Relaxed surfaces of ZnO3H4 (R3)

Miller indices refer to the conventional cell with roughly a = 9.6 Å, c = 8.9 Å. A slab's termination, or an adsorbate's site, needn't be the most stable one. Unless it was free, the lattice is the bulk crystal's, which may come from another functional.

A (10-11) slab (24 H, 18 O and 6 Zn atoms), relaxed in r2SCAN with the first 18 atoms held:
48
Lattice="6.3017 0 0 -1.0443 6.2146 0 0 0 25.9412" pbc="T T F"
H 3.429 2.151 10.899
H 4.844 3.433 11.041
O 2.865 1.424 11.247
H 3.211 1.256 12.147
O 1.9 4.688 12.145
H 1.215 5.372 12.116
O -0.264 2.86 12.236
H 0.581 3.353 12.251
H 5.465 3.337 12.88
H 5.096 0.933 13.061
O 4.309 0.85 13.617
Zn 2.861 5.139 13.819
O -0.115 6.103 13.841
O 4.435 4.02 14.041
H 5.117 4.713 14.165
H 0.706 0.708 14.327
H 0.509 5.627 14.436
Zn 4.594 2.287 14.952
H 5.949 2.064 6.906
O 1.945 1.103 7.645
O 5.316 2.073 7.631
H -0.123 5.829 7.69
O 5.41 5.268 7.913
H 2.581 0.625 8.212
H 1.713 1.883 8.184
Zn 5.158 0.339 8.329
Zn 5.67 3.6 8.832
O 2.637 6.02 9.352
O 1.175 3.168 9.498
H 3.405 0.44 10.069
H 1.075 2.484 10.175
O 4.298 3.486 10.226
Zn 2.54 4.332 10.34
O 1.682 4.819 15.364
O 0.14 1.908 15.505
H 1.836 5.447 16.096
H 0.023 1.293 16.239
O 3.229 2.206 16.265
Zn 1.509 3.12 16.367
H 3.672 2.19 17.133
O 1.868 5.954 18.009
H 2.241 0.43 18.073
O 0.867 2.884 18.147
H 3.736 0.237 18.155
H 5.786 2.272 18.384
O 4.875 1.805 18.487
H 1.047 3.667 18.673
H 4.566 2.056 19.361

A (10-11) slab (24 H, 18 O and 6 Zn atoms), relaxed in r2SCAN with the first 21 atoms held:
48
Lattice="6.3017 0 0 -1.0443 6.2146 0 0 0 26.0318" pbc="T T F"
H 3.627 0.467 10.774
H 1.12 2.479 11.012
O 4.274 3.468 11.069
Zn 2.538 4.387 11.123
H 3.429 2.151 11.723
H 4.844 3.433 11.866
O 2.865 1.424 12.071
H 1.215 5.372 12.94
H 3.211 1.256 12.971
O 1.9 4.688 12.969
O -0.264 2.86 13.061
H 0.581 3.353 13.075
H 5.465 3.337 13.705
H 5.096 0.933 13.885
O 4.309 0.85 14.441
Zn 2.861 5.139 14.643
O -0.115 6.103 14.665
O 4.435 4.02 14.866
H 5.117 4.713 14.989
H 0.706 0.708 15.152
H 0.509 5.627 15.26
H 0.595 3.234 5.919
O 0.504 2.372 6.333
H 1.311 2.247 6.889
H 5.689 2.285 7.609
O 2.335 1.872 8.19
H 3.299 2.023 8.2
O 5.168 2.173 8.444
H 0.284 5.818 8.758
O -0.575 5.408 8.92
H 1.987 2.328 8.988
Zn 5.378 0.432 9.134
Zn 5.67 3.621 9.715
O 2.88 6.007 10.127
O 1.183 3.161 10.326
Zn 4.583 2.274 15.84
O 1.644 4.775 16.089
O 0.12 1.932 16.446
H 1.468 5.47 16.759
H 0.208 1.177 17.053
Zn 1.446 3.162 17.217
O 3.258 2.281 17.261
O 1.584 0.118 18.038
H 3.669 2.696 18.027
H 2.316 0.734 18.186
H 0.713 5.49 18.567
O 1.158 3.991 18.895
H 0.732 3.477 19.581

A (01-12) slab (36 H, 27 O and 9 Zn atoms), relaxed in r2SCAN with the first 26 atoms held:
72
Lattice="6.3017 0 0 0 9.6221 0 0 0 25.4981" pbc="T T F"
H 1.215 8.099 10.661
Zn 4.594 3.916 10.904
O 0.124 3.233 11.201
H 0.075 2.269 11.271
O 4.435 5.834 11.295
O 1.82 0.782 11.422
H 2.385 1.565 11.613
H 5.117 6.292 11.83
Zn 2.861 6.841 11.832
O 3.229 2.999 11.941
H 2.166 0.082 12.013
H 3.8 2.467 12.535
O 6.187 7.573 12.459
H 4.052 8.876 12.516
Zn 1.494 3.676 12.564
H 0.509 6.828 12.618
O 1.668 5.601 12.777
O 3.264 8.459 12.894
O 4.993 1.268 13.098
H 5.838 1.64 13.421
H 5.964 7.9 13.354
H 1.538 5.674 13.746
H 4.42 1.229 13.898
O 0.855 2.74 14.184
H 0.171 3.288 14.594
Zn 3.55 8.727 14.838
H 1.337 7.176 7.02
O 1.332 8.133 7.176
O 5.521 1.063 7.529
Zn 5.953 8.845 7.515
H 6.25 1.695 7.668
O 2.234 5.433 7.768
H 1.636 4.703 7.998
H 3.091 5.059 8.01
O 4.436 7.867 8.027
H 4.832 7.041 8.368
Zn 4.091 1.782 8.544
O 0.995 2.915 8.607
H 5.104 3.978 8.567
Zn 2.659 8.282 8.632
H 1.583 2.142 8.708
O 2.661 0.658 8.944
O 4.297 3.607 8.954
O 5.991 5.912 9.118
H 0.551 6.3 9.365
H 0.723 3.127 9.536
H 2.376 0.689 9.904
H 5.44 6 9.935
O 1.868 7.52 10.239
O 5.413 8.176 15.094
O 3.497 1.061 15.25
O 1.142 5.594 15.37
H 5.302 7.28 15.448
H 1.45 6.494 15.615
Zn 1.957 2.209 15.762
H 1.778 4.937 15.848
H 4.204 1.253 15.88
O 2.116 8.056 15.938
H 6.008 4.662 16.038
O 5.4 3.893 16.05
H 3.49 3.929 16.39
Zn 0.4 8.839 16.512
H 5.831 3.219 16.593
O 2.543 3.825 16.56
H 2.642 7.616 16.646
O 0.521 1.193 16.676
O 4.007 6.693 17.211
H 0.574 1.298 17.633
H 3.863 5.827 17.602
H 4.76 7.164 17.701
O 5.941 8.128 18.097
H 0.268 7.768 18.725

A (0001) slab (48 H, 36 O and 12 Zn atoms), relaxed in r2SCAN with the first 36 atoms held:
96
Lattice="9.6221 0 0 4.8111 8.333 0 0 0 24.8822" pbc="T T F"
H 2.794 0.194 10.38
H 8.057 2.323 10.38
H 3.582 5.816 10.38
H 9.54 1.941 10.629
H 12.793 7.291 10.629
H 6.533 7.434 10.629
Zn 5.946 1.088 10.797
Zn 2.781 2.64 10.797
Zn 5.707 4.605 10.797
O 4.022 1.141 11.067
O 6.623 2.912 11.067
O 3.788 4.28 11.067
H 3.949 0.569 11.86
O 10.785 2.493 11.924
H 7.155 3.135 11.86
H 3.33 4.629 11.86
O 6.389 6.079 11.924
O 11.693 8.093 11.924
H 10.369 3.366 11.962
H 7.353 6.003 11.962
H 11.145 7.296 11.962
O 8.355 3.921 12.92
O 11.671 5.275 12.92
O 8.841 7.47 12.92
H 8.393 3.038 13.355
H 12.416 5.75 13.355
H 8.057 7.878 13.355
H 7.982 4.513 13.604
H 11.344 4.656 13.604
H 9.54 7.497 13.604
Zn 10.518 1.827 13.772
Zn 5.946 6.644 13.772
Zn 12.403 8.195 13.772
O 1.812 0.135 14.042
O 8.599 1.502 14.042
O 4.022 6.696 14.042
H 3.166 0.312 6.986
H 7.769 2.586 6.986
H 3.498 5.435 6.986
O 3.916 0.863 7.241
O 6.917 2.96 7.241
O 3.6 4.51 7.241
H 3.517 1.554 7.816
H 6.518 2.269 7.816
H 4.398 4.51 7.816
O 9.366 3.812 8.129
O 11.26 6.205 8.129
O 8.241 6.649 8.129
Zn 11.253 4.29 8.223
Zn 7.711 4.776 8.223
Zn 9.903 7.601 8.223
H 9.235 3.051 8.749
H 11.985 6.473 8.749
H 7.646 7.143 8.749
H 7.173 0.419 8.87
O 6.248 0.703 8.867
H 1.588 1.912 8.87
O 2.296 2.57 8.867
O 5.889 5.059 8.867
H 5.673 6.002 8.87
O 8.842 1.905 9.94
O 13.173 6.705 9.94
O 6.851 8.056 9.94
H 2.23 0.341 14.932
H 8.212 1.761 14.932
O 11.038 3.366 14.872
O 7.018 5.424 14.872
H 3.991 6.231 14.932
O 10.81 7.876 14.872
H 5.722 0.428 15.152
H 2.321 3.164 15.152
H 6.391 4.741 15.152
O 2.894 1.09 16.18
O 7.231 1.961 16.18
O 4.308 5.282 16.18
H 3.467 0.442 16.635
H 7.506 2.781 16.635
H 3.461 5.109 16.635
Zn 10.247 3.609 16.724
Zn 7.624 5.988 16.724
Zn 10.996 7.07 16.724
H 7.4 1.189 16.807
H 2.141 1.33 16.807
H 4.893 5.814 16.807
O 8.411 4.228 17.182
O 11.378 5.17 17.182
O 9.078 7.268 17.182
O 10.543 1.956 17.603
O 6.045 6.558 17.603
O 12.279 8.152 17.603
H 9.724 1.464 17.719
H 6.028 7.512 17.719
H 13.114 7.689 17.719
H 8.335 4.084 18.132
H 11.54 5.176 18.132
H 8.991 7.406 18.132

A (2-1-13) slab (60 H, 45 O and 15 Zn atoms), relaxed in r2SCAN with the first 49 atoms held:
120
Lattice="6.3017 0 0 1.0443 14.9597 0 0 0 27.5512" pbc="T T F"
Zn 4.95 5.64 11.243
H 1.625 0.204 11.409
O 3.756 4.194 11.83
O 3.909 9.185 11.785
H 1.252 14.641 11.761
H 2.598 5.42 11.999
O 1.974 6.181 12.041
H 2.164 10.66 12.03
Zn 6.683 12.345 12.109
H 4.255 8.355 12.171
H 4.474 9.891 12.176
O 2.213 11.608 12.217
O 2.944 1.065 12.435
H 6.141 7.423 12.439
O 5.353 6.922 12.694
H 3.627 4.01 12.784
O 5.318 11.187 12.869
H 2.259 1.486 12.975
H 1.751 6.261 12.991
O 6.524 14.093 12.991
H 5.889 10.518 13.302
O 0.78 9.213 13.53
Zn 3.583 11.677 13.648
H 7.206 14.394 13.628
Zn 4.95 14.924 13.774
H 1.625 9.487 13.94
O 2.865 3.508 14.316
H 6.509 8.965 14.292
O 3.756 13.478 14.36
H 2.598 14.704 14.529
O 0.929 0.505 14.571
H 1.12 4.984 14.561
Zn 5.638 6.669 14.639
H 3.211 2.679 14.701
H 3.429 4.214 14.706
O 1.169 5.932 14.747
H 5.096 1.747 14.969
O 2.944 10.348 14.965
O 4.309 1.246 15.224
H 3.627 13.293 15.314
O 4.274 5.511 15.399
H 0.706 0.585 15.521
O 5.479 8.416 15.522
H 2.259 10.769 15.505
H 4.844 4.842 15.832
O 6.038 3.537 16.06
Zn 2.538 6.001 16.178
H 6.161 8.718 16.158
Zn 3.906 9.247 16.304
H 3.2 7.366 6.709
O 3.332 8.199 7.173
Zn 1.662 8.902 7.649
O 6.482 7.75 7.775
H 0.631 6.886 7.935
O 1.236 10.663 8.112
O 1.756 5.669 8.326
H 1.964 11.227 8.447
Zn 4.751 7.991 8.55
H 2.597 5.897 8.761
O 4.081 14.776 8.967
H 1.209 5.314 9.058
H 5.01 14.694 9.203
H 2.316 1.532 9.345
Zn 6.097 11.069 9.287
H 3.686 13.946 9.277
O 4.728 9.8 9.382
H 3.623 11.268 9.53
O 3.057 12.058 9.622
O 2.288 2.429 9.728
O 4.018 6.71 9.833
H 7.103 13.184 9.9
Zn 0.586 3.004 10.2
O 6.323 12.685 10.185
H 4.451 9.56 10.317
O 5.375 1.909 10.354
H 3.326 7.131 10.362
O 6.577 4.861 10.49
H 5.791 1.051 10.558
H 2.786 12.037 10.574
O 1.851 14.808 10.995
Zn 3.657 2.35 11.14
H 0.94 5.3 11.084
H 0.557 3.85 16.503
O 2.61 7.818 16.749
H 5.449 3.26 16.806
O 3.049 12.859 16.774
H 1.264 14.276 17.089
O 0.212 0.273 17.242
Zn 4.657 0.939 17.204
O 0.847 10.459 17.202
H 3.326 11.985 17.169
H 3.583 13.536 17.253
O 1.856 4.639 17.409
H 1.724 10.387 17.626
H 6.745 11.229 17.639
H 2.323 7.894 17.665
O 3.642 10.457 17.752
O 4.469 2.721 17.999
H 1.337 5.195 18.014
O 4.387 14.763 18.052
H 4.292 10.424 18.455
H 4.906 14.09 18.541
H 5.117 3.023 18.674
Zn 2.872 3.554 18.734
Zn 1.527 0.291 18.777
O 6.102 12.714 18.947
H 6.953 13.166 19.324
O 1.709 2.094 19.482
O 1.268 6.351 19.537
H 5.734 12.256 19.708
H 6.433 4.775 19.804
H 0.427 3.261 19.913
O 5.995 3.911 19.906
H 2.055 5.822 19.946
O 1.856 13.88 19.882
H 0.925 6.932 20.219
H 2.511 13.24 20.169
O 2.996 4.693 20.25
H 2.035 2.022 20.386
H 3.902 4.779 20.557
